Relaxed structures from a DFT study of the intrinsic stacking fault on (111) in a random diamond-cubic Si0.833Sn0.167 alloy

They can include metastable forms and reference structures, such as a clean host or a free molecule. Learned potentials proposed many of the starting structures, and made any amorphous part.

The alloy (Si120Sn24), relaxed in r2SCAN:
144
Lattice="11.9291 -6.8873 0 0 13.7746 0 -1.9882 1.1479 19.5195" pbc="T T T"
Si 4.033 9.382 0.237
Si 6.086 5.651 0.297
Si 5.946 -1.126 0.402
Si 2.05 -1.035 0.415
Si 0.034 2.292 0.422
Si 4.022 2.274 0.437
Si 7.913 2.261 0.381
Sn 9.95 5.774 0.402
Si 7.881 9.215 0.437
Sn 0.001 9.292 0.42
Si 9.774 -1.269 0.452
Si 2.021 5.536 0.594
Si 7.986 -4.386 2.822
Si 5.855 -1.167 2.815
Si 10.067 -1.214 2.793
Si 1.942 -1.094 2.822
Si 0.03 2.265 2.84
Si 7.953 2.428 2.787
Sn 5.863 5.652 2.843
Sn 3.951 9.223 2.804
Si 3.96 2.22 2.867
Si 1.939 5.65 2.949
Si 10.112 5.681 2.981
Si -0.075 9.202 2.987
Si 0.013 6.885 3.525
Si 10.025 -3.437 3.622
Si 3.908 -0.055 3.627
Si 1.842 10.442 3.579
Si 6.044 -3.347 3.725
Si 0.044 0.044 3.68
Sn 7.998 0.013 3.654
Si 5.928 3.27 3.722
Si 1.995 3.372 3.696
Si 9.891 3.441 3.728
Si 3.796 6.832 3.776
Sn 8.069 7.001 3.763
Si 9.951 -3.507 6.026
Si 3.857 -0.066 6.009
Si 6.05 -3.414 6.112
Si -0.049 0.166 6.057
Si 2.034 3.38 6.089
Si 9.71 3.404 6.097
Si 5.927 3.551 6.092
Sn 0 6.836 6.078
Si 4.026 6.859 6.142
Sn 2.133 10.286 6.107
Si 8.052 -0.086 6.204
Si 7.971 6.937 6.294
Si 8.043 -2.352 6.816
Si 0.01 4.38 6.82
Si 9.925 -5.689 6.95
Si 1.966 1.117 6.854
Sn 5.93 1.122 6.936
Si 3.961 4.611 6.9
Si 7.859 4.65 6.91
Si 5.982 8.058 6.912
Si 4.164 -2.206 6.967
Si 9.858 1.2 6.971
Si 2.123 7.912 7.026
Sn -0.139 11.538 6.982
Si 1.873 1.012 9.223
Si 10.075 1.194 9.312
Si 4.031 4.736 9.301
Si 7.91 4.718 9.277
Si 5.938 8.035 9.29
Si 9.923 7.996 9.343
Si 3.946 -2.27 9.351
Sn 7.932 -2.332 9.393
Sn 0.071 4.541 9.399
Si 2.033 8.092 9.375
Si 5.927 0.998 9.472
Si -0.035 11.472 9.538
Si 4.008 9.218 9.997
Si -0.007 2.068 10.145
Si 9.9 5.744 10.06
Si 5.978 5.799 10.138
Si 1.962 12.616 10.146
Si 9.962 -0.972 10.186
Sn 3.885 2.314 10.2
Sn 7.973 2.334 10.244
Si 2.152 5.874 10.193
Si 7.907 8.992 10.195
Si 0.039 9.189 10.194
Si 5.811 -1.174 10.308
Si 2.031 -1.066 12.541
Si 9.926 -0.936 12.518
Si 0.071 2.101 12.473
Si 5.94 5.675 12.568
Si 2.013 5.848 12.562
Sn 9.876 5.752 12.635
Si 7.772 9.086 12.566
Si -0.048 9.178 12.595
Sn 3.962 9.187 12.562
Si 5.97 -1.13 12.68
Si 4.12 2.211 12.752
Si 7.952 2.306 12.806
Sn 9.941 -3.443 13.146
Si 1.842 10.466 13.222
Si 0.009 6.902 13.339
Si 6.021 -3.365 13.449
Si 7.919 0.039 13.423
Si 4.019 6.744 13.427
Si 0.116 0.001 13.474
Si 4.012 -0.036 13.49
Si 9.942 3.331 13.508
Sn 2.004 3.445 13.473
Si 5.998 3.439 13.475
Si 7.755 6.919 13.519
Si -0.138 6.756 15.696
Si 7.9 0.159 15.789
Si 4.153 6.711 15.789
Si 5.871 10.267 15.805
Sn 1.966 10.546 15.759
Sn 10.097 -3.526 15.88
Si 0.041 0.027 15.864
Si 4.018 0.066 15.884
Si 5.957 3.442 15.856
Si 9.93 3.468 15.874
Si 7.918 6.861 15.901
Si 2.041 3.449 16.044
Sn 1.994 7.904 16.426
Si 9.937 1.147 16.48
Si 7.901 4.562 16.594
Si 4.107 -2.169 16.677
Sn 7.867 -2.22 16.749
Si 2.01 1.146 16.739
Si 5.961 1.219 16.675
Si 4.046 4.524 16.701
Si 9.965 7.859 16.686
Si 5.957 8.025 16.663
Si -0.138 11.609 16.7
Si 0.154 4.646 16.804
Si 7.786 4.54 18.965
Si 4.043 -2.197 19.068
Sn 9.931 0.933 19.051
Si 5.917 1.129 19.126
Si -1.843 1.209 19.06
Si 2.034 1.175 19.146
Si 3.995 4.544 19.094
Si 5.865 8.147 19.066
Si 0.099 11.684 19.059
Si 0.053 4.536 19.199
Sn 1.973 8.029 19.15
Si 7.909 -2.367 19.3

The alloy (Si120Sn24), relaxed in r2SCAN:
144
Lattice="11.9291 -6.8873 0 0 13.7746 0 0 -2.2958 19.518" pbc="T T T"
Si 7.922 2.276 0.214
Si 6.219 5.615 0.291
Si 2.024 -1.061 0.43
Si 5.976 -1.116 0.43
Si 0.002 2.196 0.367
Si 4.047 2.233 0.407
Si 9.931 5.818 0.372
Si 4.04 9.436 0.444
Si 9.698 -1.219 0.496
Sn 1.983 5.576 0.535
Si 7.892 9.132 0.461
Sn 0.005 9.338 0.458
Si 0.166 2.213 2.746
Si 2.014 -1.147 2.841
Si 3.958 2.238 2.834
Sn 7.824 2.228 2.787
Sn 5.98 5.718 2.839
Si 9.998 5.968 2.779
Si 3.924 9.272 2.838
Si 7.815 -4.631 2.857
Si 5.94 -1.206 2.863
Si 9.895 -0.998 2.858
Si 0.171 9.149 3.017
Si 1.904 5.732 3.065
Si 2.027 3.412 3.539
Si 3.851 6.994 3.531
Sn 10.001 -3.452 3.621
Si 0.087 0.018 3.626
Si 5.889 -3.479 3.65
Si 7.884 -0.136 3.745
Si 3.983 -0.032 3.658
Si 11.867 0.01 3.741
Sn 10.033 3.575 3.734
Si 8.05 6.969 3.74
Si 2.03 10.405 3.698
Si 5.778 3.36 3.809
Si 5.845 -3.494 6.022
Si 0.007 -0.056 6.029
Si 4.02 -0.042 6.069
Si 11.695 -0.032 6.104
Si 7.897 0.13 6.108
Sn 2.001 3.366 6.089
Sn 4.133 6.847 6.071
Si 8.047 6.912 6.122
Si 1.94 10.514 6.069
Si 10.055 -3.538 6.18
Si 6.004 3.404 6.168
Si 9.945 3.501 6.274
Si 10.033 -5.791 6.828
Si 1.997 0.924 6.838
Si 3.954 -2.303 6.855
Sn 7.935 -2.314 6.917
Si 5.934 1.169 6.932
Si 9.841 1.217 6.907
Si 7.963 4.613 6.918
Si 11.901 4.648 6.942
Si 11.855 -2.247 6.96
Si 4.107 4.482 7.027
Sn 1.86 8.098 6.964
Si 6.154 8.128 6.957
Si 3.861 -2.418 9.227
Si 6.011 1.289 9.324
Si 9.896 1.28 9.273
Si 0.139 4.635 9.306
Si 7.922 4.59 9.293
Si 11.902 4.554 9.336
Si 5.932 8.062 9.34
Sn 9.926 -5.773 9.403
Sn 2.061 1.09 9.413
Si 4.018 4.655 9.378
Si 7.926 -2.447 9.457
Si 1.958 8.028 9.522
Si 11.893 2.3 10.042
Si 5.997 5.778 9.996
Si 7.965 2.354 10.139
Si 3.949 9.177 10.134
Si 1.971 -1.383 10.153
Sn 5.887 -1.139 10.209
Sn 9.968 -1.108 10.238
Si 4.135 2.436 10.204
Si 0.031 2.471 10.197
Si 9.89 5.548 10.197
Si 2.026 5.747 10.197
Si 7.797 -4.62 10.297
Si 11.926 -4.385 12.531
Si 2.048 -1.353 12.48
Si 4.015 9.268 12.53
Si 7.929 2.227 12.563
Sn 11.869 2.309 12.613
Si 3.999 2.407 12.572
Si 9.751 5.641 12.566
Si 1.938 5.737 12.603
Sn 5.954 5.748 12.56
Si 7.951 -4.584 12.667
Si 6.126 -1.245 12.763
Si 9.948 -1.141 12.803
Sn 11.917 -6.896 13.161
Si 3.831 7.027 13.212
Si 9.902 -3.416 13.395
Sn 3.996 -0.012 13.445
Si 6.011 3.306 13.419
Si 2.003 3.467 13.369
Si 5.995 -3.496 13.49
Si 8.002 -0.002 13.486
Si 9.747 3.469 13.495
Si 0 6.789 13.509
Si 8.006 6.968 13.469
Si 2.101 10.323 13.484
Si 9.871 -3.3 15.748
Si 1.857 3.32 15.736
Sn 3.959 7.103 15.746
Si 6.145 3.279 15.775
Si 7.856 6.826 15.836
Si 5.993 -3.408 15.884
Sn 0.117 -0.109 15.898
Si 7.961 0.008 15.871
Si 11.914 0.045 15.878
Si 9.912 3.409 15.866
Si 2.025 10.339 15.882
Si 4.028 -0.021 16.008
Si 11.885 -2.281 16.422
Sn 4.002 4.48 16.457
Si 7.938 -2.241 16.625
Si 9.9 1.15 16.648
Si 3.999 -2.316 16.741
Si 6.018 1.086 16.652
Si 7.973 4.566 16.65
Si 1.868 8.146 16.722
Si 6.078 8.143 16.731
Si 0.006 11.267 16.704
Sn 9.843 -5.649 16.798
Si 2.136 1.159 16.756
Sn 11.734 -2.395 18.963
Si 7.889 -2.306 19.048
Si 5.971 1.098 19.027
Si 6.045 -5.653 19.145
Si 2.027 0.917 19.116
Si 9.799 1.286 19.054
Si 8.015 4.628 19.054
Si 2.113 8.219 19.085
Si 0.008 11.412 19.099
Si 4.017 -2.312 19.153
Sn 4.16 4.689 19.178
Si 9.878 -5.793 19.366

The alloy (Si120Sn24), relaxed in r2SCAN:
144
Lattice="11.9291 -6.8873 0 0 13.7746 0 1.9882 1.1479 19.5225" pbc="T T T"
Si 9.873 5.766 0.202
Si 7.961 9.135 0.255
Si 11.898 -4.556 0.396
Sn 1.985 -1.06 0.437
Si 6.026 -1.073 0.386
Si 4.049 2.306 0.413
Si 7.996 2.262 0.426
Si 11.832 2.444 0.427
Sn 3.965 9.326 0.404
Si 9.749 -1.215 0.503
Si 1.969 5.507 0.52
Si 6.214 5.594 0.504
Si 11.996 -4.385 2.795
Si 5.925 -1.101 2.805
Si 4.016 2.277 2.834
Si 11.914 2.465 2.819
Si 2.136 5.64 2.848
Sn 9.798 5.677 2.778
Sn 7.908 9.163 2.821
Si 9.798 -1.166 2.881
Si 7.938 2.215 2.86
Si 5.983 5.659 2.888
Si 3.901 9.21 2.977
Si 2.165 12.582 3.003
Si 4.031 6.878 3.491
Sn 11.977 0.02 3.633
Si 5.823 10.438 3.574
Si 10.02 -3.374 3.707
Si 7.863 -0.048 3.657
Si 4.035 0.052 3.675
Si 9.885 3.305 3.716
Si 2.084 3.428 3.657
Si 5.984 3.384 3.673
Sn 12.024 6.997 3.735
Si 1.945 10.34 3.739
Si 7.779 6.817 3.838
Si 7.818 -0.06 6.027
Si 2 3.368 6.047
Si 10.026 -3.426 6.102
Si 3.934 0.17 6.055
Si 6.01 3.388 6.078
Si 9.892 3.569 6.088
Sn 3.996 6.835 6.053
Si 1.762 10.294 6.101
Sn 6.114 10.287 6.103
Si 12.033 -0.084 6.187
Si 8.004 6.853 6.186
Si 11.938 6.937 6.276
Si 12.015 -2.352 6.808
Si 3.987 4.384 6.817
Si 5.936 1.128 6.868
Sn 9.907 1.128 6.914
Si 1.968 1.187 6.95
Si 7.929 4.607 6.921
Si 11.833 4.653 6.9
Si 9.959 8.057 6.924
Si 8.143 -2.207 6.967
Si 6.097 7.918 7.037
Si 1.916 8.082 6.955
Sn 3.843 11.541 6.981
Si 5.848 1.016 9.238
Si 1.97 1.102 9.344
Si 8.001 4.733 9.315
Si 11.886 4.721 9.267
Si 9.915 8.034 9.297
Si 2.128 8.079 9.3
Si 7.924 -2.271 9.354
Sn 11.912 -2.332 9.389
Sn 4.048 4.54 9.396
Si 6.006 8.095 9.382
Si 9.9 0.997 9.452
Si 3.945 11.471 9.536
Si 7.985 9.218 10.003
Si 9.956 5.796 10.133
Si 1.951 12.627 10.056
Si 11.885 -4.784 10.195
Si 5.939 -1.16 10.157
Si 3.968 2.068 10.155
Sn 7.869 2.313 10.207
Sn 11.946 2.332 10.218
Si 2.016 5.917 10.187
Si 6.122 5.877 10.198
Si 4.015 9.189 10.196
Si 9.794 -1.172 10.301
Si 4.052 2.101 12.486
Si 1.982 5.958 12.522
Si 11.749 -4.692 12.565
Si 6.004 -1.068 12.559
Si 9.918 5.671 12.557
Si 5.978 5.854 12.564
Si 3.926 9.18 12.597
Sn 7.939 9.188 12.569
Sn 1.928 12.637 12.627
Si 9.956 -1.131 12.674
Si 8.108 2.215 12.757
Si 11.919 2.307 12.779
Sn 1.985 3.445 13.135
Si 5.815 10.459 13.242
Si 11.902 0.049 13.412
Si 7.991 6.735 13.407
Si 3.983 6.916 13.369
Si 10 -3.365 13.452
Si 4.084 0.001 13.498
Si 7.998 -0.035 13.479
Si 9.982 3.448 13.487
Sn 5.991 3.452 13.472
Si 11.733 6.908 13.504
Si 1.973 10.213 13.482
Si 3.844 6.781 15.741
Si 9.846 -3.507 15.811
Si 11.886 0.182 15.776
Si 8.126 6.693 15.759
Si 1.952 10.344 15.837
Sn 5.933 10.533 15.786
Si 3.995 0.027 15.9
Si 8.006 0.073 15.861
Sn 2.134 3.363 15.862
Si 9.947 3.458 15.879
Si 11.89 6.845 15.88
Si 6.038 3.463 16.044
Sn 6.006 7.894 16.48
Si 1.974 8.057 16.53
Si 11.896 4.56 16.644
Si 9.92 7.991 16.617
Si 8.075 -2.155 16.663
Sn 11.848 -2.19 16.724
Si 1.969 0.986 16.698
Si 6.004 1.157 16.701
Si 9.947 1.229 16.66
Si 8.042 4.54 16.744
Si 3.792 11.575 16.665
Si 4.128 4.637 16.777
Si 8.111 -2.158 19.046
Si 9.918 8.026 19.007
Si 3.786 11.5 19.013
Si 13.775 -5.65 19.077
Sn 13.863 1.107 19.138
Si 6.117 1.224 19.08
Si 9.948 1.178 19.101
Si 11.871 4.622 19.058
Si 3.996 4.496 19.153
Si 8.046 4.546 19.161
Sn 6.05 7.818 19.212
Si 11.898 -2.284 19.272

The alloy (Si120Sn24), relaxed in r2SCAN:
144
Lattice="11.9291 -6.8873 0 0 13.7746 0 0 -2.2958 19.521" pbc="T T T"
Si 7.881 4.62 0.193
Si 6.217 8.15 0.245
Si 2.006 1.122 0.35
Si 9.947 -5.779 0.38
Si 4.062 -2.243 0.384
Si 5.95 1.135 0.39
Si 9.706 1.172 0.395
Si 0.011 4.432 0.448
Sn 11.89 4.636 0.409
Si 7.928 -2.23 0.475
Si 4.03 4.356 0.467
Sn 1.978 8.177 0.507
Si 10.014 -5.906 2.789
Si 3.948 -2.243 2.815
Si 9.909 0.97 2.775
Si 1.995 1.132 2.78
Si 5.913 1.152 2.825
Si 3.94 4.5 2.824
Si 0.147 4.649 2.787
Sn 7.823 4.611 2.775
Sn 5.992 8.121 2.803
Si 7.801 -2.159 2.87
Si 0.192 11.518 2.956
Si 1.929 8.075 3.069
Si 1.994 3.398 3.491
Si 3.877 6.782 3.521
Sn 9.959 -3.439 3.621
Si 3.959 0.007 3.619
Si 5.878 -3.249 3.691
Si 0.078 -0.013 3.661
Si 11.891 -0.036 3.653
Si 7.889 0.071 3.666
Sn 10.065 3.344 3.733
Si 5.793 3.36 3.737
Si 2.074 10.367 3.732
Si 8.067 6.953 3.772
Si 5.832 -3.455 6.056
Si 0.009 -0.044 6.065
Si 4.012 -0.025 6.058
Si 11.693 -0.045 6.057
Si 7.903 0.168 6.075
Sn 1.998 3.403 6.06
Si 6.016 3.412 6.134
Sn 4.139 6.797 6.076
Si 1.946 10.52 6.104
Si 10.037 -3.535 6.192
Si 8.048 6.903 6.152
Si 9.957 3.462 6.285
Si 10.028 -5.786 6.85
Si 1.999 0.957 6.838
Si 3.946 -2.279 6.889
Sn 7.933 -2.277 6.92
Si 5.936 1.182 6.916
Si 9.853 1.197 6.927
Si 7.975 4.596 6.919
Si 6.144 8.133 6.948
Si 11.845 -2.242 6.953
Si 4.118 4.453 7.045
Si 11.896 4.646 6.953
Sn 1.863 8.08 6.952
Si 3.856 -2.407 9.252
Si 6.013 1.297 9.314
Si 9.905 1.263 9.289
Si 0.137 4.641 9.301
Si 7.93 4.581 9.294
Si 11.899 4.551 9.344
Si 5.926 8.066 9.336
Sn 9.922 -5.771 9.42
Sn 2.063 1.105 9.415
Si 4.026 4.642 9.39
Si 7.924 -2.426 9.463
Si 1.961 8.019 9.515
Si 11.899 2.295 10.045
Si 6.004 5.777 9.993
Si 7.971 2.348 10.14
Si 3.945 9.178 10.141
Si 1.964 -1.368 10.159
Sn 5.882 -1.122 10.215
Si 4.141 2.432 10.219
Si 0.027 2.482 10.196
Si 9.89 5.546 10.208
Si 2.03 5.742 10.194
Si 7.792 -4.606 10.29
Sn 9.972 -1.113 10.262
Si 11.919 -4.37 12.528
Si 2.044 -1.34 12.487
Si 4.012 9.265 12.541
Si 7.933 2.222 12.565
Sn 11.877 2.304 12.616
Si 4 2.406 12.584
Si 9.757 5.637 12.578
Si 1.942 5.736 12.599
Sn 5.961 5.742 12.56
Si 7.951 -4.573 12.664
Si 6.115 -1.232 12.766
Si 9.945 -1.14 12.823
Sn 11.916 -6.877 13.156
Si 3.839 7.016 13.218
Si 9.899 -3.413 13.419
Si 6.016 3.296 13.423
Si 1.999 3.468 13.366
Si 5.995 -3.485 13.485
Sn 3.988 -0.006 13.472
Si 7.992 -0.002 13.494
Si 9.755 3.455 13.506
Si 0.004 6.782 13.511
Si 8.011 6.973 13.461
Si 2.099 10.332 13.488
Si 1.855 3.326 15.73
Si 9.868 -3.292 15.781
Si 6.15 3.263 15.779
Si 7.864 6.833 15.824
Sn 3.972 7.083 15.755
Si 5.993 -3.386 15.875
Sn 0.117 -0.07 15.889
Si 7.946 0.004 15.878
Si 11.919 0.029 15.876
Si 9.919 3.389 15.885
Si 2.018 10.351 15.886
Si 4.015 -0.008 16.04
Si 11.894 -2.283 16.458
Sn 4.006 4.455 16.464
Si 9.899 1.103 16.648
Si 7.979 4.565 16.618
Si 3.994 -2.307 16.734
Si 7.929 -2.227 16.658
Si 6.012 1.079 16.693
Si 11.927 4.426 16.68
Si 1.876 8.141 16.687
Si 6.086 8.166 16.693
Sn 9.839 -5.646 16.81
Si 2.125 1.19 16.783
Sn 11.758 -2.378 19.004
Si 0.001 -2.156 19.033
Si 9.788 1.09 19.034
Si 8.038 4.598 18.989
Si 2.122 8.213 19.016
Si 6.046 -5.661 19.075
Si 3.999 -2.286 19.12
Si 7.861 -2.313 19.08
Si 2.019 1.107 19.149
Si 5.975 1.071 19.066
Sn 4.161 4.474 19.179
Si 9.877 -5.76 19.368

The alloy (Si120Sn24), relaxed in r2SCAN:
144
Lattice="11.9291 -6.8873 0 0 13.7746 0 1.9882 1.1479 19.5196" pbc="T T T"
Si 7.896 4.626 0.22
Si 6.213 8.141 0.225
Si 2.02 1.148 0.323
Si 4.053 -2.225 0.385
Si 7.97 -2.225 0.431
Si 5.952 1.132 0.384
Si 9.683 1.224 0.427
Sn 11.866 4.605 0.429
Si 9.912 8.041 0.386
Sn 2.013 8.193 0.417
Si 11.925 -2.504 0.484
Si 4.012 4.35 0.51
Si 2.112 1.188 2.724
Si 7.962 -2.197 2.814
Si 5.926 1.13 2.813
Si 9.774 1.189 2.838
Sn 7.961 4.608 2.819
Sn 6.008 8.103 2.777
Si 9.853 8.106 2.801
Si 3.947 11.559 2.825
Si 11.929 -2.496 2.85
Si 3.931 4.492 2.882
Si 11.968 4.389 2.984
Si 2.095 8.113 2.952
Si 3.93 6.787 3.517
Si 5.964 10.547 3.531
Si 9.883 -3.437 3.647
Si 3.97 0.039 3.6
Si 7.874 0.028 3.638
Sn 11.91 -0.04 3.639
Si 1.985 3.359 3.654
Si 5.861 3.351 3.712
Sn 11.959 6.883 3.672
Si 2.067 10.328 3.737
Si 10.007 3.353 3.759
Si 8.058 6.984 3.797
Si 7.821 -0.048 6.026
Si 3.904 0.171 6.013
Si 9.989 -3.44 6.079
Si 1.98 3.357 6.059
Si 5.994 3.387 6.11
Si 9.909 3.567 6.133
Sn 4.002 6.824 6.079
Si 1.804 10.305 6.111
Sn 6.115 10.293 6.078
Si 12.019 -0.101 6.205
Si 8.061 6.879 6.174
Si 11.944 6.928 6.248
Si 11.987 -2.369 6.806
Si 3.969 4.375 6.845
Si 5.917 1.118 6.854
Si 1.958 1.177 6.949
Si 7.935 4.623 6.915
Si 11.857 4.655 6.915
Si 9.986 8.061 6.948
Si 8.134 -2.202 6.967
Sn 9.907 1.127 6.951
Si 6.124 7.92 7.011
Si 1.914 8.08 6.956
Sn 3.864 11.558 6.996
Si 5.835 1.008 9.227
Si 1.963 1.094 9.346
Si 8.001 4.743 9.311
Si 11.9 4.72 9.279
Si 9.933 8.036 9.313
Si 2.123 8.077 9.303
Si 7.921 -2.269 9.354
Sn 11.896 -2.341 9.389
Sn 4.04 4.542 9.417
Si 6.016 8.095 9.366
Si 9.903 1.002 9.485
Si 3.957 11.473 9.547
Si 7.993 9.217 9.997
Si 3.958 2.064 10.149
Si 9.963 5.794 10.136
Si 1.959 12.623 10.067
Si 11.891 -4.785 10.218
Si 5.941 -1.157 10.166
Sn 7.853 2.314 10.199
Sn 11.955 2.337 10.244
Si 1.999 5.914 10.188
Si 6.122 5.881 10.202
Si 4.019 9.185 10.189
Si 9.784 -1.175 10.309
Si 4.04 2.102 12.476
Si 1.969 5.955 12.522
Si 11.753 -4.69 12.586
Si 6.003 -1.065 12.562
Si 9.924 5.668 12.559
Si 5.983 5.857 12.574
Si 3.93 9.181 12.597
Sn 7.946 9.185 12.561
Sn 1.936 12.632 12.636
Si 9.942 -1.133 12.677
Si 8.093 2.211 12.754
Si 11.929 2.31 12.809
Sn 1.987 3.449 13.16
Si 5.827 10.459 13.231
Si 11.889 0.042 13.412
Si 8.006 6.738 13.414
Si 3.977 6.916 13.36
Si 9.997 -3.362 13.464
Si 4.085 0.011 13.494
Si 7.988 -0.037 13.491
Sn 5.976 3.448 13.471
Si 9.972 3.443 13.481
Si 11.745 6.905 13.51
Si 1.991 10.219 13.518
Si 3.829 6.78 15.728
Si 9.847 -3.498 15.824
Si 11.86 0.17 15.771
Si 8.146 6.705 15.768
Sn 5.959 10.526 15.77
Si 4 0.038 15.89
Si 7.987 0.065 15.879
Sn 2.124 3.361 15.892
Si 9.926 3.454 15.867
Si 11.91 6.841 15.885
Si 1.976 10.355 15.887
Si 6.008 3.451 16.045
Sn 5.999 7.884 16.442
Si 1.943 8.046 16.508
Si 11.881 4.552 16.624
Si 9.968 8.007 16.618
Si 8.075 -2.159 16.701
Si 1.98 0.981 16.726
Si 5.985 1.145 16.726
Si 9.922 1.228 16.655
Si 8.003 4.534 16.712
Si 3.859 11.602 16.673
Sn 11.84 -2.196 16.751
Si 4.114 4.652 16.779
Si 11.765 4.545 18.996
Si 10.025 8.042 18.988
Si 4.104 11.688 18.994
Si 8.038 -2.209 19.085
Si 9.86 1.147 19.076
Sn 13.724 1.056 19.08
Si 5.991 1.168 19.104
Si 1.973 1.288 19.097
Si 7.961 4.526 19.099
Si 4.002 4.566 19.141
Sn 6.163 7.888 19.151
Si 11.874 -2.31 19.291

The alloy (Si120Sn24), relaxed in r2SCAN:
144
Lattice="11.9291 -6.8873 0 0 13.7746 0 -1.9882 1.1479 19.5152" pbc="T T T"
Si 7.899 4.595 0.192
Si 6.185 8.149 0.268
Si 9.975 -5.736 0.359
Si 4.085 -2.233 0.353
Si 2.003 1.139 0.371
Si 5.931 1.144 0.397
Si 9.738 1.226 0.364
Sn 2.031 8.156 0.433
Si 7.953 -2.271 0.451
Si 0.004 4.403 0.503
Si 4.002 4.374 0.541
Sn 11.859 4.64 0.463
Si 10.153 -5.67 2.747
Si 10.083 1.212 2.723
Si 7.953 -2.403 2.83
Si 3.97 -2.242 2.766
Si 1.966 1.147 2.806
Si 5.781 1.174 2.817
Sn 7.959 4.404 2.762
Sn 5.826 8.141 2.814
Si 3.887 4.539 2.918
Si 0.025 4.573 2.874
Si 1.972 8.047 2.976
Si 0.043 11.493 3.045
Si 0.012 6.875 3.476
Si 9.982 -3.457 3.621
Si 3.876 -0.015 3.589
Sn 7.984 0.047 3.643
Si 2.059 10.344 3.565
Si 5.908 -3.246 3.72
Si 0.051 0.033 3.667
Si 10.09 3.336 3.737
Si 1.953 3.389 3.683
Si 5.781 3.378 3.724
Si 3.823 6.798 3.741
Sn 8.108 6.964 3.751
Si 9.931 -3.515 6.037
Si 3.837 -0.055 5.995
Si 6.012 -3.399 6.117
Si -0.066 0.186 6.058
Si 2.017 3.394 6.096
Si 9.741 3.379 6.1
Si 5.903 3.572 6.107
Sn -0.012 6.848 6.052
Si 4.038 6.846 6.136
Sn 2.171 10.278 6.12
Si 8.053 -0.082 6.206
Si 7.98 6.923 6.292
Si 8.023 -2.35 6.812
Si -0.01 4.392 6.821
Si 1.953 1.127 6.86
Sn 5.92 1.129 6.923
Si 3.945 4.616 6.931
Si 7.87 4.636 6.895
Si 5.984 8.056 6.905
Si 9.913 -5.688 6.967
Si 4.161 -2.18 7.001
Si 9.858 1.192 6.994
Si 2.128 7.898 7.021
Sn -0.119 11.542 6.973
Si 1.87 1.014 9.231
Si 10.076 1.189 9.33
Si 4.021 4.739 9.322
Si 7.917 4.709 9.264
Si 5.942 8.032 9.284
Si 3.941 -2.261 9.373
Sn 7.924 -2.331 9.392
Sn 0.065 4.547 9.402
Si 9.918 7.994 9.353
Si 2.036 8.084 9.373
Si 5.922 1.002 9.466
Si -0.024 11.469 9.532
Si 9.907 5.736 10.049
Si 4.012 9.216 9.994
Si -0.011 2.071 10.148
Si 5.987 5.792 10.127
Si 9.958 -0.976 10.199
Sn 3.884 2.314 10.21
Sn 7.971 2.333 10.249
Si 2.146 5.876 10.211
Si 7.904 8.992 10.199
Si 0.046 9.185 10.194
Si 1.959 12.62 10.164
Si 5.81 -1.169 10.313
Si 9.924 -0.936 12.53
Si 0.067 2.102 12.476
Si 2.026 -1.066 12.559
Si 5.951 5.665 12.554
Sn 9.884 5.747 12.622
Si 2.011 5.852 12.578
Si 7.772 9.086 12.569
Si -0.043 9.178 12.597
Sn 3.969 9.185 12.562
Si 5.966 -1.13 12.682
Si 4.121 2.211 12.764
Si 7.949 2.309 12.814
Sn 9.937 -3.442 13.154
Si 1.846 10.46 13.234
Si 7.909 0.042 13.417
Si 4.035 6.737 13.414
Si 0.004 6.909 13.358
Si 6.023 -3.364 13.461
Si 0.108 0.003 13.486
Si 4.009 -0.036 13.497
Si 9.945 3.333 13.506
Sn 1.998 3.445 13.474
Si 5.995 3.443 13.495
Si 7.762 6.911 13.502
Si -0.144 6.768 15.721
Si 7.878 0.172 15.775
Si 4.177 6.706 15.77
Si 5.879 10.272 15.822
Sn 1.973 10.53 15.774
Sn 10.076 -3.521 15.886
Si 0.027 0.026 15.88
Si 4.007 0.068 15.888
Si 5.947 3.454 15.886
Si 9.935 3.469 15.872
Si 7.927 6.851 15.879
Si 2.024 3.449 16.044
Sn 2.024 7.884 16.419
Si 9.906 1.155 16.471
Si 7.916 4.561 16.603
Si 4.103 -2.167 16.68
Si 1.998 1.147 16.73
Si 5.943 1.224 16.685
Si 4.014 4.536 16.713
Si 9.943 7.865 16.688
Si 5.989 8.013 16.653
Si -0.124 11.599 16.701
Sn 7.867 -2.191 16.757
Si 0.137 4.645 16.797
Si 9.952 -5.603 19.042
Sn 9.781 1.044 19.025
Si 7.813 4.554 18.966
Si 6.051 8.047 19.044
Si 0.121 11.676 19.035
Si 4.065 -2.227 19.051
Si 5.883 1.138 19.123
Si 2.003 1.171 19.111
Si 3.964 4.531 19.096
Sn 2.199 7.881 19.122
Si 0.027 4.562 19.171
Si 7.91 -2.305 19.299
